Relaxed structures: NiAl12

Films of NiAl12 with (001) faces were cut to different thicknesses. Each has the bulk's composition, and bare surfaces. The in-plane lattice was held at the bulk's, and all atoms relaxed.

NiAl12 (Im-3), relaxed in r2SCAN+rVV10:
{"group": "Im-3", "cell": {"a": 7.435}, "sites": [["Al", "24g", 0, 0.1872, 0.3067], ["Ni", "2a", 0, 0, 0]]}

The (001) surface of NiAl12 (Im-3), 3.7 Å film, relaxed in r2SCAN:
13
Lattice="7.4451 0 0 0 7.4451 0 0 0 15.8723" pbc="T T F"
Al 0 1.345 6.545
Al 0 6.1 6.545
Al 1.409 3.723 6.596
Al 6.036 3.723 6.596
Al 2.386 1.541 7.936
Al 5.059 1.541 7.936
Ni 3.723 3.723 7.936
Al 2.386 5.904 7.936
Al 5.059 5.904 7.936
Al 0 1.345 9.327
Al 1.409 3.723 9.276
Al 6.036 3.723 9.276
Al 0 6.1 9.327

The (001) surface of NiAl12 (Im-3), 3.7 Å film, relaxed in PBEsol:
13
Lattice="7.4571 0 0 0 7.4571 0 0 0 15.8723" pbc="T T F"
Al 0 1.349 6.541
Al 0 6.108 6.541
Al 1.43 3.729 6.591
Al 6.027 3.729 6.591
Al 2.39 1.527 7.936
Al 5.067 1.527 7.936
Ni 3.729 3.729 7.936
Al 2.39 5.93 7.936
Al 5.067 5.93 7.936
Al 0 1.349 9.331
Al 1.43 3.729 9.281
Al 6.027 3.729 9.281
Al 0 6.108 9.331

The (001) surface of NiAl12 (Im-3), 3.7 Å film, relaxed in r2SCAN+rVV10:
13
Lattice="7.4346 0 0 0 7.4346 0 0 0 15.8723" pbc="T T F"
Al 0 1.343 6.545
Al 0 6.092 6.545
Al 1.411 3.717 6.596
Al 6.023 3.717 6.596
Al 2.383 1.535 7.936
Al 5.052 1.535 7.936
Ni 3.717 3.717 7.936
Al 2.383 5.899 7.936
Al 5.052 5.899 7.936
Al 0 1.343 9.327
Al 1.411 3.717 9.276
Al 6.023 3.717 9.276
Al 0 6.092 9.327

The (001) surface of NiAl12 (Im-3), 7.5 Å film, relaxed in r2SCAN:
26
Lattice="7.4451 0 0 0 7.4451 0 0 0 19.6008" pbc="T T F"
Al 0 1.344 6.572
Al 0 6.101 6.572
Al 1.41 3.723 6.714
Al 6.036 3.723 6.714
Al 2.383 1.482 7.858
Al 5.062 1.482 7.858
Al 2.383 5.963 7.858
Al 5.062 5.963 7.858
Ni 3.723 3.723 8.232
Al 0 1.439 9.319
Al 0 6.006 9.319
Al 1.471 3.723 9.443
Al 5.974 3.723 9.443
Al 2.251 0 10.158
Al 5.194 0 10.158
Al 3.723 2.284 10.282
Al 3.723 5.161 10.282
Ni 0 0 11.369
Al 1.34 2.24 11.743
Al 6.105 2.24 11.743
Al 1.34 5.205 11.743
Al 6.105 5.205 11.743
Al 2.313 0 12.887
Al 5.132 0 12.887
Al 3.723 2.379 13.029
Al 3.723 5.066 13.029

The (001) surface of NiAl12 (Im-3), 7.5 Å film, relaxed in PBEsol:
26
Lattice="7.4571 0 0 0 7.4571 0 0 0 19.6008" pbc="T T F"
Al 0 1.343 6.561
Al 0 6.114 6.561
Al 1.425 3.729 6.699
Al 6.032 3.729 6.699
Al 2.392 1.47 7.844
Al 5.065 1.47 7.844
Al 2.392 5.987 7.844
Al 5.065 5.987 7.844
Ni 3.729 3.729 8.241
Al 0 1.434 9.313
Al 0 6.024 9.313
Al 1.467 3.729 9.438
Al 5.99 3.729 9.438
Al 2.262 0 10.163
Al 5.196 0 10.163
Al 3.729 2.295 10.288
Al 3.729 5.162 10.288
Ni 0 0 11.36
Al 1.337 2.259 11.757
Al 6.12 2.259 11.757
Al 1.337 5.198 11.757
Al 6.12 5.198 11.757
Al 2.303 0 12.901
Al 5.154 0 12.901
Al 3.729 2.386 13.039
Al 3.729 5.071 13.039

The (001) surface of NiAl12 (Im-3), 7.5 Å film, relaxed in r2SCAN+rVV10:
26
Lattice="7.4346 0 0 0 7.4346 0 0 0 19.6008" pbc="T T F"
Al 0 1.343 6.572
Al 0 6.092 6.572
Al 1.414 3.717 6.712
Al 6.021 3.717 6.712
Al 2.379 1.478 7.86
Al 5.055 1.478 7.86
Al 2.379 5.957 7.86
Al 5.055 5.957 7.86
Ni 3.717 3.717 8.231
Al 0 1.434 9.319
Al 0 6 9.319
Al 1.467 3.717 9.439
Al 5.967 3.717 9.439
Al 2.25 0 10.162
Al 5.185 0 10.162
Al 3.717 2.283 10.282
Al 3.717 5.152 10.282
Ni 0 0 11.37
Al 1.338 2.24 11.74
Al 6.097 2.24 11.74
Al 1.338 5.195 11.74
Al 6.097 5.195 11.74
Al 2.303 0 12.889
Al 5.131 0 12.889
Al 3.717 2.375 13.029
Al 3.717 5.06 13.029

The (001) surface of NiAl12 (Im-3), 11.2 Å film, relaxed in r2SCAN:
39
Lattice="7.4451 0 0 0 7.4451 0 0 0 23.3294" pbc="T T F"
Al 0 1.348 6.561
Al 1.454 3.723 6.623
Al 5.991 3.723 6.623
Al 0 6.097 6.561
Al 2.372 1.456 7.855
Al 5.073 1.456 7.855
Al 2.372 5.989 7.855
Al 5.073 5.989 7.855
Ni 3.723 3.723 8.149
Al 0 1.411 9.349
Al 0 6.034 9.349
Al 1.451 3.723 9.366
Al 5.994 3.723 9.366
Al 2.274 0 10.246
Al 5.171 0 10.246
Al 3.723 2.315 10.241
Al 3.723 5.13 10.241
Ni 0 0 11.665
Al 1.382 2.272 11.665
Al 6.063 2.272 11.665
Al 1.382 5.173 11.665
Al 6.063 5.173 11.665
Al 2.274 0 13.084
Al 5.171 0 13.084
Al 3.723 2.315 13.088
Al 3.723 5.13 13.088
Al 0 1.411 13.98
Al 1.451 3.723 13.963
Al 5.994 3.723 13.963
Al 0 6.034 13.98
Ni 3.723 3.723 15.18
Al 2.372 1.456 15.474
Al 5.073 1.456 15.474
Al 2.372 5.989 15.474
Al 5.073 5.989 15.474
Al 1.454 3.723 16.707
Al 5.991 3.723 16.707
Al 0 1.348 16.769
Al 0 6.097 16.769

The (001) surface of NiAl12 (Im-3), 11.2 Å film, relaxed in PBEsol:
39
Lattice="7.4571 0 0 0 7.4571 0 0 0 23.3294" pbc="T T F"
Al 0 1.349 6.559
Al 1.475 3.729 6.607
Al 5.982 3.729 6.607
Al 0 6.108 6.559
Al 2.382 1.446 7.845
Al 5.075 1.446 7.845
Al 2.382 6.011 7.845
Al 5.075 6.011 7.845
Ni 3.729 3.729 8.163
Al 0 1.404 9.345
Al 0 6.053 9.345
Al 1.445 3.729 9.356
Al 6.012 3.729 9.356
Al 3.729 2.322 10.248
Al 3.729 5.135 10.248
Al 2.284 0 10.254
Al 5.173 0 10.254
Ni 0 0 11.665
Al 1.377 2.282 11.665
Al 6.08 2.282 11.665
Al 1.377 5.175 11.665
Al 6.08 5.175 11.665
Al 2.284 0 13.075
Al 5.173 0 13.075
Al 3.729 2.322 13.082
Al 3.729 5.135 13.082
Al 0 1.404 13.984
Al 1.445 3.729 13.973
Al 6.012 3.729 13.973
Al 0 6.053 13.984
Ni 3.729 3.729 15.167
Al 2.382 1.446 15.484
Al 5.075 1.446 15.484
Al 2.382 6.011 15.484
Al 5.075 6.011 15.484
Al 1.475 3.729 16.722
Al 5.982 3.729 16.722
Al 0 1.349 16.771
Al 0 6.108 16.771

The (001) surface of NiAl12 (Im-3), 11.2 Å film, relaxed in r2SCAN+rVV10:
39
Lattice="7.4346 0 0 0 7.4346 0 0 0 23.3294" pbc="T T F"
Al 0 1.348 6.561
Al 1.46 3.717 6.62
Al 5.974 3.717 6.62
Al 0 6.087 6.561
Al 2.369 1.452 7.859
Al 5.065 1.452 7.859
Al 2.369 5.983 7.859
Al 5.065 5.983 7.859
Ni 3.717 3.717 8.152
Al 0 1.407 9.351
Al 1.448 3.717 9.365
Al 5.987 3.717 9.365
Al 0 6.028 9.351
Al 2.272 0 10.249
Al 5.162 0 10.249
Al 3.717 2.314 10.243
Al 3.717 5.121 10.243
Ni 0 0 11.665
Al 1.38 2.271 11.665
Al 6.054 2.271 11.665
Al 1.38 5.163 11.665
Al 6.054 5.163 11.665
Al 2.272 0 13.08
Al 5.162 0 13.08
Al 3.717 2.314 13.086
Al 3.717 5.121 13.086
Al 0 1.407 13.979
Al 1.448 3.717 13.965
Al 5.987 3.717 13.965
Al 0 6.028 13.979
Ni 3.717 3.717 15.177
Al 2.369 1.452 15.471
Al 5.065 1.452 15.471
Al 2.369 5.983 15.471
Al 5.065 5.983 15.471
Al 1.46 3.717 16.709
Al 5.974 3.717 16.709
Al 0 1.348 16.768
Al 0 6.087 16.768
